Relaxed point defects in Sc2MoO6 (P321)

Each is one defect in a periodic cell, named by the atoms that it adds and removes. Nearby atoms may have rearranged, and its site needn't be the most stable one. Unless it was free, the lattice is the bulk crystal's, which may come from another functional.

One Sc vacancy (Mo9O54Sc17, charge -3), loosely relaxed in r2SCAN:
80
Lattice="8.7167 0 -4.7699 -4.3583 7.5488 -4.7699 4.3583 7.5488 4.7699" pbc="T T T"
Mo 4.353 7.542 -9.486
Sc 5.731 9.825 -7.155
Sc 5.754 5.332 -7.065
Sc 1.747 7.549 -7.149
O 4.325 4.095 -6.089
O 7.273 4.354 -6.084
O 0.149 6.613 -6.115
O 1.387 9.304 -6.08
O 7.394 9.24 -6.046
O 5.619 11.668 -6.048
O 3.031 6.65 -5.826
O 5.791 6.918 -5.822
O 4.227 9.134 -5.848
Sc 7.148 2.823 -4.817
Sc 2.788 4.784 -4.827
Sc -1.192 7.463 -4.789
Sc 7.448 7.565 -4.767
Sc 2.74 10.309 -4.801
Sc 7.202 12.299 -4.836
Mo 4.242 7.606 -4.675
O 7.417 0.903 -3.696
O 4.243 5.934 -3.745
O -2.918 8.218 -3.706
O 5.76 8.226 -3.665
O 3.061 8.494 -3.71
O 8.603 13.508 -3.694
O 2.916 3.171 -3.475
O 5.645 3.418 -3.458
O 1.396 5.695 -3.532
O -1.321 5.871 -3.452
O 0.074 8.505 -3.513
O 7.277 10.711 -3.468
O 1.293 10.974 -3.463
O 4.312 10.99 -3.485
O 5.757 13.333 -3.48
O 8.673 3.461 -3.442
O 7.356 5.864 -3.446
O 8.86 8.483 -3.445
Sc 1.225 2.218 -2.452
Mo 4.34 12.59 -2.462
Mo 4.315 2.503 -2.396
Mo 8.714 5.05 -2.37
Sc 5.64 5.283 -2.401
Sc 10.488 7.554 -2.379
Sc 5.675 9.819 -2.355
Mo 0.159 9.858 -2.365
Mo 8.752 10.081 -2.434
Sc 1.231 12.807 -2.364
Mo 0.184 5.206 -2.349
O 3.006 1.665 -1.334
O 1.31 4.106 -1.298
O 4.319 4.077 -1.305
O 7.255 4.385 -1.305
O 8.855 6.62 -1.311
O 7.374 9.256 -1.307
O 10.12 9.317 -1.32
O -0.068 11.67 -1.324
O 5.653 11.675 -1.344
O 2.936 11.946 -1.328
O 0.085 6.578 -1.227
O 1.408 9.419 -1.223
O -0.139 1.562 -1.05
O 3.085 6.58 -1.092
O 5.774 6.876 -1.096
O 4.243 9.163 -1.054
O 1.421 14.407 -1.054
O 11.761 6.647 -1.046
Mo 4.225 7.493 -0.131
Sc 7.451 7.611 0.008
Sc 2.794 4.697 0.076
Sc 2.884 10.379 0.059
O 5.788 8.213 1.044
O 3.028 8.441 1.032
O 4.215 5.973 1.069
O 2.9 3.181 1.344
O 1.395 5.78 1.325
O 7.361 5.848 1.272
O 8.874 8.48 1.298
O 1.285 10.995 1.297
O 4.302 10.983 1.344

One Mo vacancy (Mo8O54Sc18, charge -6), loosely relaxed in r2SCAN:
80
Lattice="8.7167 0 -4.7699 -4.3583 7.5488 -4.7699 4.3583 7.5488 4.7699" pbc="T T T"
Sc 5.585 5.372 -7.193
Sc 1.862 7.573 -7.193
Sc 5.63 9.702 -7.191
O 4.287 4.089 -6.074
O 7.284 4.352 -6.066
O 0.128 6.615 -6.067
O 7.39 9.219 -6.072
O 1.399 9.339 -6.074
O 5.662 11.681 -6.063
O 3.055 6.636 -5.776
O 5.8 6.874 -5.776
O 4.22 9.133 -5.776
Sc 2.719 4.76 -4.813
Sc 7.59 7.523 -4.814
Sc 2.764 10.364 -4.814
Sc 7.196 2.575 -4.693
Mo 4.357 7.548 -4.679
Sc -1.367 7.578 -4.689
Sc 7.248 12.492 -4.694
O 4.257 5.954 -3.684
O 5.79 8.258 -3.684
O 3.027 8.432 -3.684
O 7.273 1.016 -3.606
O -2.756 8.291 -3.603
O 8.557 13.34 -3.603
O 5.64 3.435 -3.451
O 8.725 3.517 -3.473
O 1.401 5.687 -3.45
O -1.316 5.786 -3.469
O 0.155 8.498 -3.451
O 7.28 10.715 -3.453
O 4.224 11.039 -3.45
O 5.667 13.345 -3.472
O 2.925 3.154 -3.442
O 7.45 5.919 -3.449
O 8.883 8.504 -3.444
O 1.27 10.988 -3.443
Mo 4.315 2.519 -2.399
Mo -0.047 4.811 -2.4
Mo 8.931 5.101 -2.4
Sc 5.796 5.228 -2.423
Sc 1.63 7.461 -2.423
Sc 5.648 9.955 -2.425
Mo 8.735 10.024 -2.4
Mo 0.027 10.102 -2.397
Mo 4.192 12.733 -2.4
Sc 1.2 1.74 -2.073
Sc 10.963 7.713 -2.075
Sc 0.913 13.186 -2.074
O 1.273 3.992 -1.287
O 4.366 4.163 -1.315
O 7.33 4.405 -1.307
O 0.151 6.548 -1.305
O 8.984 6.657 -1.288
O 1.423 9.235 -1.315
O 7.288 9.246 -1.317
O 5.596 11.694 -1.308
O 2.821 12 -1.286
O 3.061 6.605 -1.173
O 5.824 6.895 -1.171
O 4.192 9.143 -1.173
O 3.085 1.851 -1.144
O 9.931 9.294 -1.147
O 0.063 11.503 -1.145
Mo 4.358 7.548 -0.161
Sc 2.812 4.746 -0.083
Sc 7.556 7.606 -0.084
Sc 2.707 10.29 -0.083
O 4.303 5.968 0.904
O 5.756 8.291 0.904
O 3.018 8.388 0.904
O 1.502 5.825 1.291
O 7.279 5.937 1.291
O 4.294 10.886 1.288
O 2.944 3.275 1.376
O 8.769 8.46 1.374
O 1.364 10.912 1.373
O 3.328 6.254 3.363
O 5.997 7.304 3.364
O 3.752 9.09 3.362

One Mo vacancy (Mo8O54Sc18, charge -5, atomic moments summing to 0.8 μB), loosely relaxed in r2SCAN:
80
Lattice="8.7167 0 -4.7699 -4.3583 7.5488 -4.7699 4.3583 7.5488 4.7699" pbc="T T T"
Sc 5.639 5.443 -7.199
Sc 1.888 7.57 -7.205
Sc 5.602 9.641 -7.228
O 4.297 4.169 -6.132
O 7.269 4.366 -6.078
O 0.149 6.611 -6.082
O 7.374 9.222 -6.073
O 1.411 9.331 -6.081
O 5.648 11.659 -6.074
O 3.053 6.649 -5.764
O 4.231 9.133 -5.757
O 5.805 6.862 -5.75
Sc 2.727 4.761 -4.811
Sc 7.595 7.535 -4.812
Sc 2.753 10.365 -4.808
Sc 7.165 12.417 -4.759
Sc 7.191 2.6 -4.698
Sc -1.35 7.554 -4.706
Mo 4.349 7.559 -4.652
O 4.246 5.955 -3.673
O 5.798 8.254 -3.671
O 3.022 8.44 -3.668
O 7.347 1.051 -3.574
O 8.433 13.417 -3.585
O 5.635 3.436 -3.459
O 8.742 3.528 -3.494
O -1.305 5.752 -3.495
O -2.759 8.15 -3.548
O 0.155 8.503 -3.454
O 7.279 10.726 -3.47
O 4.235 11.036 -3.451
O 5.669 13.346 -3.497
O 2.916 3.138 -3.43
O 1.398 5.681 -3.439
O 7.455 5.919 -3.443
O 8.918 8.521 -3.435
O 1.259 11.012 -3.427
Mo 4.316 2.508 -2.401
Mo -0.028 4.797 -2.401
Mo 8.913 5.093 -2.41
Sc 5.783 5.235 -2.414
Sc 1.627 7.465 -2.402
Sc 5.644 9.944 -2.408
Mo 0.006 10.095 -2.407
Mo 8.745 10.057 -2.423
Mo 4.214 12.729 -2.415
Sc 1.207 1.739 -2.074
Sc 10.887 7.718 -2.097
Sc 1.018 13.134 -2.119
O 1.268 3.965 -1.277
O 4.367 4.154 -1.31
O 7.334 4.41 -1.306
O 0.148 6.54 -1.298
O 8.999 6.669 -1.292
O 1.407 9.245 -1.311
O 7.31 9.277 -1.323
O 5.604 11.693 -1.305
O 2.826 12.001 -1.3
O 3.061 6.602 -1.164
O 5.818 6.899 -1.165
O 4.186 9.142 -1.168
O 9.932 9.342 -1.16
O 0.044 11.524 -1.159
O 3.086 1.834 -1.142
Sc 2.811 4.746 -0.084
Mo 4.351 7.549 -0.141
Sc 7.556 7.614 -0.098
Sc 2.711 10.295 -0.097
O 4.292 5.971 0.93
O 5.758 8.296 0.9
O 3.005 8.391 0.906
O 1.526 5.842 1.331
O 7.285 5.927 1.284
O 4.298 10.859 1.311
O 1.35 10.972 1.349
O 2.918 3.246 1.367
O 8.788 8.457 1.367
O 3.319 6.285 3.439
O 6.012 7.26 3.362
O 3.748 9.06 3.387

One interstitial O atom (Mo9O55Sc18, charge -2), loosely relaxed in r2SCAN:
82
Lattice="8.7167 0 -4.7699 -4.3583 7.5488 -4.7699 4.3583 7.5488 4.7699" pbc="T T T"
Mo 4.336 7.568 -9.491
Sc 5.737 9.841 -7.146
Sc 5.473 5.367 -6.995
Sc 1.952 7.565 -6.795
O 3.546 6.358 -6.12
O 7.438 9.248 -6.063
O 5.679 11.657 -6.081
O 4.338 3.96 -5.964
O 7.247 4.411 -6.017
O 0.207 6.668 -6.035
O 4.295 9.123 -5.843
O 5.912 6.902 -5.742
Sc 7.044 2.76 -4.76
Sc 2.775 4.788 -4.788
Sc -1.201 7.517 -4.77
Sc 7.631 7.557 -4.784
Sc 7.139 12.332 -4.799
Mo 4.405 7.587 -4.703
O 2.399 7.861 -4.726
Sc 2.811 10.167 -4.708
O 8.661 13.463 -3.815
O -2.927 8.222 -3.679
O 5.97 8.201 -3.738
O 7.419 0.863 -3.645
O 4.135 6.064 -3.611
O 4.405 11.18 -3.564
O 2.878 3.181 -3.481
O 5.59 3.522 -3.504
O 1.371 5.7 -3.469
O 0.161 8.488 -3.462
O 1.347 10.997 -3.461
O 8.656 3.418 -3.432
O 7.365 5.845 -3.43
O -1.408 5.889 -3.384
O 8.918 8.477 -3.446
O 7.26 10.727 -3.441
O 9.968 10.999 -3.398
O 5.872 13.429 -3.359
O 3.718 8.804 -3.209
Sc 1.965 7.562 -2.66
Sc 1.251 2.283 -2.374
Mo 4.326 2.466 -2.445
Mo 8.664 5.01 -2.382
Sc 5.511 9.722 -2.431
Mo 0.092 10.043 -2.381
Mo 8.668 10.044 -2.391
Mo 4.459 12.64 -2.422
Sc 1.354 12.876 -2.356
Mo -0.05 5.103 -2.327
Sc 5.601 5.278 -2.305
Sc 10.451 7.522 -2.325
O 5.778 1.982 -1.397
O 1.491 9.297 -1.373
O 3.011 1.704 -1.307
O 1.245 4.107 -1.267
O 4.234 4.148 -1.327
O 7.279 4.353 -1.269
O 0.262 6.647 -1.345
O 8.863 6.583 -1.271
O 7.319 9.189 -1.345
O 10.091 9.267 -1.265
O 0.003 11.635 -1.297
O 5.656 11.663 -1.31
O 2.967 11.957 -1.306
O 3.071 6.726 -1.055
O 1.453 14.463 -1.061
O -0.166 1.579 -1.032
O 11.781 6.634 -1.049
O 5.774 6.901 -1.037
O 4.317 9.237 -0.824
Sc 2.765 4.778 -0.012
Sc 7.503 7.553 -0.01
Mo 4.314 7.577 0.075
Sc 2.777 10.403 0.053
O 4.219 5.969 1.098
O 5.812 8.191 1.14
O 3.03 8.46 1.131
O 2.97 3.176 1.312
O 1.367 5.769 1.328
O 7.411 5.924 1.347
O 8.892 8.502 1.321
O 4.265 11.013 1.364

One interstitial O atom (Mo9O55Sc18, charge -1, atomic moments summing to 0.9 μB), loosely relaxed in r2SCAN:
82
Lattice="8.7167 0 -4.7699 -4.3583 7.5488 -4.7699 4.3583 7.5488 4.7699" pbc="T T T"
Mo 4.352 7.559 -9.506
Sc 5.702 9.824 -7.135
Sc 5.543 5.337 -7.046
Sc 1.916 7.601 -6.883
O 3.451 6.357 -6.126
O 7.412 9.244 -6.063
O 5.662 11.657 -6.08
O 4.36 3.981 -5.979
O 7.249 4.398 -6.019
O 0.214 6.668 -6.02
O 5.875 6.906 -5.768
O 4.216 9.111 -5.846
Sc 7.059 2.745 -4.753
Sc 2.778 4.779 -4.784
Sc 7.611 7.565 -4.774
Sc 7.113 12.349 -4.776
Sc -1.188 7.545 -4.745
O 2.432 7.636 -4.7
Mo 4.401 7.568 -4.725
Sc 2.825 10.353 -4.74
O 8.65 13.468 -3.792
O 7.428 0.879 -3.66
O -2.924 8.219 -3.674
O 5.895 8.231 -3.732
O 4.193 6.036 -3.643
O 2.904 3.167 -3.466
O 5.618 3.496 -3.472
O 0.182 8.49 -3.457
O 4.427 11.171 -3.541
O 8.652 3.438 -3.432
O 1.392 5.666 -3.425
O -1.388 5.878 -3.39
O 7.376 5.869 -3.445
O 8.913 8.481 -3.446
O 7.27 10.734 -3.437
O 1.326 11.016 -3.449
O 5.843 13.441 -3.373
O 3.494 8.803 -3.318
Sc 1.895 7.531 -2.571
Sc 1.271 2.268 -2.365
Mo 4.344 2.488 -2.411
Mo 8.712 5.04 -2.41
Sc 5.553 9.776 -2.411
Mo 0.071 10.056 -2.362
Mo 8.687 10.054 -2.391
Mo 4.434 12.662 -2.393
Mo -0.039 5.067 -2.319
Sc 5.64 5.29 -2.323
Sc 10.483 7.552 -2.341
Sc 1.338 12.871 -2.346
O 3.02 1.704 -1.291
O 5.782 1.945 -1.321
O 4.269 4.142 -1.317
O 7.282 4.409 -1.277
O 0.235 6.637 -1.328
O 8.883 6.599 -1.287
O 7.325 9.21 -1.339
O 1.452 9.301 -1.341
O 10.096 9.272 -1.269
O -0.015 11.641 -1.289
O 5.659 11.667 -1.303
O 2.966 11.958 -1.307
O 1.251 4.091 -1.249
O 3.081 6.694 -1.058
O 1.46 14.466 -1.055
O -0.161 1.571 -1.04
O 11.785 6.632 -1.05
O 5.797 6.902 -1.037
O 4.288 9.205 -0.916
Sc 2.784 4.761 -0.012
Sc 7.545 7.573 -0.005
Sc 2.789 10.368 0.041
Mo 4.346 7.56 0.052
O 4.225 5.977 1.094
O 5.818 8.211 1.11
O 3.055 8.467 1.103
O 2.948 3.165 1.324
O 1.391 5.781 1.317
O 7.405 5.924 1.349
O 8.923 8.495 1.357
O 1.27 10.995 1.359
O 4.274 10.999 1.367

One interstitial Sc atom (Mo9O54Sc19, charge +3), loosely relaxed in r2SCAN:
82
Lattice="8.7167 0 -4.7699 -4.3583 7.5488 -4.7699 4.3583 7.5488 4.7699" pbc="T T T"
Sc 5.634 9.792 -7.274
Sc 5.645 5.282 -7.12
Sc 1.849 7.593 -7.085
O 4.302 4.095 -6.062
O 7.29 4.405 -6.065
O 0.209 6.636 -6.072
O 1.408 9.42 -6.14
O 5.601 11.629 -6.101
O 7.335 9.232 -5.988
O 3.118 6.649 -5.854
O 4.277 9.114 -5.867
O 5.85 6.872 -5.813
Sc 7.217 2.733 -4.855
Sc 2.744 4.878 -4.85
Sc -1.26 7.312 -4.753
Sc 3.02 10.352 -4.754
Mo 8.676 15.014 -4.754
Sc 7.6 7.402 -4.683
Mo 4.451 7.556 -4.748
Sc 6.969 12.362 -4.681
O 7.449 0.918 -3.714
O 4.197 5.994 -3.71
O -2.912 8.158 -3.731
O 5.837 8.212 -3.691
O 3.107 8.498 -3.733
O 8.547 13.489 -3.691
O 2.873 3.14 -3.566
O 5.647 3.491 -3.57
O 8.68 3.469 -3.492
O -1.362 5.735 -3.477
O 1.374 5.782 -3.493
O 4.432 11.052 -3.477
O 7.296 5.83 -3.423
O 0.079 8.506 -3.438
O 8.864 8.49 -3.444
O 7.277 10.726 -3.442
O 1.309 10.915 -3.436
O 5.758 13.41 -3.424
Mo 4.364 2.511 -2.804
Sc 1.774 7.532 -2.505
Sc 1.305 12.87 -2.505
Mo 8.717 10.066 -2.381
Sc 1.302 2.158 -2.313
Mo 0.031 5.002 -2.35
Mo 8.673 5.019 -2.349
Sc 5.573 5.346 -2.31
Sc 10.461 7.569 -2.35
Sc 5.68 9.801 -2.347
Mo 4.366 12.628 -2.345
Mo 0 10.065 -1.978
O 3.095 1.615 -1.368
O 4.211 4.06 -1.367
O 1.282 4.051 -1.302
O 7.223 4.412 -1.303
O 0.207 6.588 -1.332
O 8.883 6.584 -1.296
O 7.381 9.229 -1.291
O 10.113 9.328 -1.294
O 5.618 11.662 -1.294
O 2.911 11.981 -1.33
O 1.413 9.287 -1.219
O -0.033 11.678 -1.218
O -0.154 1.523 -1.087
O 3.042 6.7 -1.098
O 5.755 6.923 -1.086
O 1.395 14.381 -1.095
O 11.742 6.596 -1.046
O 4.2 9.18 -1.042
Sc 7.475 7.483 -0.084
Sc 4.356 2.519 -0.014
Sc 2.598 4.989 0.011
Mo 4.304 7.627 0.022
Sc 2.86 10.43 0.087
O 4.161 5.99 1.038
O 5.785 8.185 1.061
O 3.043 8.499 1.077
O 8.92 8.461 1.199
O 2.967 3.227 1.333
O 7.38 5.847 1.279
O 1.286 5.863 1.291
O 1.29 10.985 1.325
O 4.377 10.955 1.344

One interstitial Mo atom (Mo10O54Sc18, charge +6), loosely relaxed in r2SCAN:
82
Lattice="8.7167 0 -4.7699 -4.3583 7.5488 -4.7699 4.3583 7.5488 4.7699" pbc="T T T"
Sc 1.995 7.408 -7.522
Sc 5.532 5.439 -7.415
Sc 5.597 9.78 -7.163
O 4.383 4.218 -6.166
O 7.243 4.543 -6.095
O 7.398 9.116 -6.148
O 5.598 11.618 -6.105
O 1.481 9.008 -5.978
O 0.201 6.704 -5.891
O 5.788 6.878 -5.888
O 2.875 6.7 -5.76
O 4.212 9.089 -5.758
Sc 2.69 10.359 -4.874
Sc 7.071 2.89 -4.774
Sc 2.923 4.707 -4.845
Sc 7.727 7.489 -4.789
Mo 1.35 7.454 -4.714
Mo 4.6 7.557 -4.747
Sc -1.537 7.693 -4.739
Sc 6.972 12.276 -4.71
O 7.389 1.108 -3.822
O 4.281 5.977 -3.785
O 2.875 8.342 -3.769
O -3.117 8.138 -3.653
O 5.83 8.231 -3.655
O 1.538 5.999 -3.575
O 0.242 8.366 -3.612
O 8.215 13.698 -3.599
O 2.966 3.154 -3.466
O 8.688 3.473 -3.525
O 7.334 5.86 -3.472
O -1.286 5.983 -3.473
O 8.886 8.541 -3.489
O -1.427 10.577 -3.461
O 5.591 13.251 -3.506
O 5.649 3.412 -3.384
O 7.214 10.679 -3.407
O 4.27 10.833 -3.419
O 1.27 10.909 -3.384
Mo 8.721 5.04 -2.453
Mo 4.313 12.33 -2.468
Sc 1.288 2.356 -2.412
Mo 4.331 2.476 -2.449
Sc 10.436 7.561 -2.449
Mo 8.762 10.123 -2.429
Sc 1.357 12.842 -2.363
Mo -0.106 5.087 -2.319
Sc 5.614 5.328 -2.263
Sc 5.74 9.68 -2.16
Mo -0.043 10.194 -2.231
Sc 2.169 7.66 -1.922
O 1.32 4.203 -1.403
O 8.91 6.614 -1.361
O 10.15 9.394 -1.391
O 2.976 1.68 -1.347
O 7.271 4.412 -1.314
O 0.347 6.664 -1.348
O -0.117 11.69 -1.257
O 5.623 11.675 -1.291
O 2.921 11.953 -1.267
O -0.178 1.627 -1.156
O 4.468 3.882 -1.19
O 4.045 8.939 -1.173
O 7.481 9.321 -1.207
O 1.326 9.357 -1.21
O 3.371 6.365 -1.088
O 11.686 6.627 -1.081
O 5.911 6.973 -1.036
O 1.311 14.397 -1.039
Mo 12.902 7.626 -0.167
Sc 2.799 4.681 0.001
Sc 7.67 7.525 -0.015
Sc 2.792 10.311 0.028
Mo 4.482 7.482 0.145
O 3.097 8.427 1.022
O 5.854 8.26 1.076
O 1.394 5.783 1.248
O 4.238 5.957 1.153
O 1.25 11.106 1.217
O 4.345 11.13 1.281
O 7.401 5.864 1.4
O 8.981 8.438 1.354

O in place of one Sc atom (Mo9O55Sc17, charge +1), loosely relaxed in r2SCAN:
81
Lattice="8.7167 0 -4.7699 -4.3583 7.5488 -4.7699 4.3583 7.5488 4.7699" pbc="T T T"
Sc 5.651 5.359 -7.055
Sc 1.783 7.561 -7.095
Sc 5.558 9.643 -7.071
O 4.319 4.067 -6.095
O 7.263 4.384 -6.104
O 0.163 6.601 -6.139
O 7.443 9.2 -6.129
O 1.37 9.335 -6.075
O 5.656 11.588 -6.115
O 3.048 6.6 -5.807
O 5.753 6.958 -5.829
O 4.122 9.098 -5.836
Sc 7.104 2.78 -4.85
Sc -1.211 7.494 -4.904
Sc 7.196 12.252 -4.854
Sc 2.767 4.727 -4.846
Sc 2.765 10.31 -4.818
Mo 8.689 15.061 -4.754
Sc 7.42 7.557 -4.733
Mo 4.221 7.523 -4.602
O 7.404 0.871 -3.735
O 4.192 5.916 -3.667
O -2.923 8.182 -3.749
O 5.741 8.197 -3.65
O 3.061 8.489 -3.684
O 8.584 13.482 -3.727
O 8.666 3.386 -3.456
O 5.653 3.451 -3.452
O 1.373 5.729 -3.528
O 7.392 5.844 -3.452
O -1.37 5.864 -3.502
O 0.09 8.491 -3.548
O 8.908 8.476 -3.506
O 7.281 10.672 -3.487
O 4.326 10.992 -3.501
O 5.764 13.336 -3.509
O 2.912 3.171 -3.449
O 1.297 10.89 -3.424
Mo -0.159 9.995 -2.658
Mo 0.056 5.237 -2.478
Mo 8.76 10.058 -2.459
Mo 4.375 12.594 -2.514
Mo 4.358 2.524 -2.433
Mo 8.74 4.959 -2.439
Sc 5.684 5.302 -2.352
Sc 10.491 7.516 -2.375
Sc 5.683 9.807 -2.366
Sc 1.273 12.772 -2.337
Sc 1.286 2.385 -2.231
O 1.826 7.728 -1.701
O 5.63 11.663 -1.353
O 3.03 1.717 -1.29
O 1.29 4.191 -1.296
O 4.286 4.163 -1.319
O 7.289 4.404 -1.307
O 8.933 6.569 -1.328
O 7.394 9.205 -1.332
O 10.109 9.281 -1.327
O -0.007 11.516 -1.335
O 2.911 11.926 -1.349
O 0.025 6.559 -1.226
O 1.639 8.957 -1.248
O -0.164 1.555 -1.065
O 11.831 6.564 -1.124
O 5.726 6.94 -1.051
O 2.789 7.016 -1.126
O 1.42 14.416 -1.124
O 4.298 9.201 -0.964
Sc 2.722 4.801 -0.073
Sc 7.67 7.538 -0.087
Sc 2.921 10.468 0.089
Mo 4.552 7.73 0.201
O 4.199 6.035 0.916
O 3.109 8.489 1.108
O 2.823 3.155 1.213
O 5.922 8.287 1.17
O 1.411 5.757 1.283
O 7.341 5.851 1.263
O 8.888 8.5 1.302
O 1.296 10.994 1.294
O 4.331 11.007 1.367

O in place of one Sc atom (Mo9O55Sc17, charge -1), loosely relaxed in r2SCAN:
81
Lattice="8.7167 0 -4.7699 -4.3583 7.5488 -4.7699 4.3583 7.5488 4.7699" pbc="T T T"
Mo 4.341 7.524 -9.461
Sc 1.762 7.56 -7.103
Sc 5.698 9.752 -7.086
Sc 5.712 5.357 -7.023
O 4.349 4.095 -6.088
O 7.326 4.444 -6.066
O 0.162 6.614 -6.106
O 7.397 9.218 -6.053
O 1.38 9.326 -6.099
O 5.578 11.626 -6.027
O 3.06 6.633 -5.825
O 5.811 6.935 -5.823
O 4.177 9.115 -5.842
Sc 7.152 2.8 -4.861
Sc 2.819 4.764 -4.872
Sc -1.18 7.528 -4.853
Sc 7.173 12.297 -4.871
Sc 7.463 7.55 -4.796
Sc 2.723 10.321 -4.822
Mo 4.233 7.61 -4.624
O 7.412 0.91 -3.703
O 4.236 5.937 -3.729
O -2.926 8.213 -3.716
O 5.781 8.233 -3.683
O 3.055 8.5 -3.685
O 8.612 13.498 -3.704
O 1.384 5.646 -3.563
O 2.899 3.126 -3.488
O 5.653 3.44 -3.49
O 8.666 3.435 -3.452
O 7.382 5.863 -3.456
O 0.089 8.505 -3.528
O 8.87 8.494 -3.467
O 7.276 10.723 -3.461
O 1.245 11.014 -3.527
O 4.293 11.002 -3.471
O 5.759 13.34 -3.467
O -1.279 5.919 -3.395
Mo 0.113 4.973 -2.57
Mo 4.36 2.543 -2.472
Mo 0.085 9.922 -2.46
Mo 8.752 10.079 -2.479
Mo 4.349 12.602 -2.491
Mo 8.723 4.991 -2.412
Sc 5.66 5.314 -2.387
Sc 1.239 12.815 -2.362
Sc 1.317 2.188 -2.265
Sc 10.461 7.541 -2.339
Sc 5.666 9.812 -2.341
O 4.286 4.106 -1.361
O 1.614 7.282 -1.379
O -0.138 11.743 -1.391
O 3.036 1.683 -1.307
O 1.29 4.049 -1.329
O 7.239 4.402 -1.31
O 8.861 6.617 -1.312
O 7.374 9.252 -1.314
O 10.107 9.325 -1.322
O 1.332 9.611 -1.252
O 5.625 11.655 -1.326
O 2.904 11.982 -1.319
O -0.18 1.571 -1.069
O 0.398 6.513 -1.135
O 5.72 6.92 -1.108
O 4.169 9.1 -1.092
O 1.408 14.467 -1.1
O 2.802 6.552 -0.958
O 11.759 6.654 -1.042
Sc 7.561 7.578 -0.079
Sc 2.784 10.355 -0.062
Sc 2.733 4.626 0.04
Mo 4.357 7.588 0.053
O 4.227 5.947 0.938
O 3.003 8.441 1.023
O 5.747 8.223 1.07
O 7.362 5.888 1.275
O 8.867 8.481 1.29
O 4.316 10.911 1.313
O 1.311 11.015 1.307
O 2.846 3.14 1.351
O 1.423 5.742 1.377

O in place of one Sc atom (Mo9O55Sc17, charge -3), loosely relaxed in r2SCAN:
81
Lattice="8.7167 0 -4.7699 -4.3583 7.5488 -4.7699 4.3583 7.5488 4.7699" pbc="T T T"
Mo 4.339 7.517 -9.485
Sc 5.713 9.786 -7.163
Sc 5.766 5.312 -7.062
Sc 1.755 7.538 -7.142
O 4.318 4.085 -6.092
O 7.274 4.313 -6.094
O 0.175 6.596 -6.146
O 7.405 9.194 -6.096
O 1.412 9.299 -6.108
O 5.62 11.632 -6.064
O 4.241 9.111 -5.877
O 3.049 6.62 -5.842
O 5.803 6.902 -5.823
Sc 7.204 12.271 -4.862
Sc 7.149 2.804 -4.818
Sc 2.761 4.77 -4.834
Sc -1.204 7.388 -4.831
Sc 7.458 7.573 -4.758
Sc 2.777 10.27 -4.849
Mo 4.265 7.558 -4.68
O 3.088 8.483 -3.76
O -0.063 8.567 -3.754
O 7.414 0.883 -3.701
O 4.247 5.912 -3.742
O -2.934 8.174 -3.711
O 5.768 8.213 -3.672
O 8.616 13.471 -3.714
O 2.931 3.169 -3.479
O 5.651 3.417 -3.471
O 8.683 3.441 -3.456
O 1.413 5.714 -3.503
O -1.305 5.809 -3.458
O 7.366 5.846 -3.451
O 7.287 10.685 -3.483
O 4.323 10.974 -3.498
O 5.771 13.318 -3.495
O 8.857 8.459 -3.421
O 1.348 10.916 -3.421
Mo 0.099 9.851 -2.481
Mo 4.35 12.579 -2.511
Sc 1.251 2.176 -2.416
Mo 4.321 2.482 -2.418
Mo 8.728 5.036 -2.389
Sc 5.653 5.261 -2.39
Sc 10.499 7.549 -2.382
Mo 8.767 10.079 -2.438
Sc 1.238 12.789 -2.357
Mo 0.201 5.178 -2.334
Sc 5.686 9.8 -2.35
O 1.388 8.58 -1.865
O 3.019 1.633 -1.375
O -0.117 11.679 -1.392
O 5.649 11.654 -1.35
O 1.334 4.084 -1.28
O 4.339 4.052 -1.296
O 7.266 4.373 -1.313
O 8.868 6.596 -1.318
O 7.374 9.255 -1.301
O 10.118 9.3 -1.319
O 2.951 11.976 -1.326
O 0.052 6.503 -1.177
O -0.145 1.546 -1.053
O 3.112 6.553 -1.081
O 5.781 6.888 -1.118
O 4.22 9.167 -1.067
O 1.389 14.404 -1.096
O 11.74 6.63 -1.04
O 1.284 9.639 -0.878
Mo 4.24 7.497 -0.123
Sc 7.466 7.607 -0.023
Sc 2.817 4.707 0.053
Sc 2.99 10.454 0.089
O 5.801 8.206 1.026
O 3.056 8.439 1.037
O 4.249 5.956 1.055
O 7.366 5.833 1.246
O 2.916 3.148 1.316
O 1.414 5.765 1.319
O 8.891 8.467 1.277
O 1.309 10.985 1.313
O 4.385 10.973 1.368
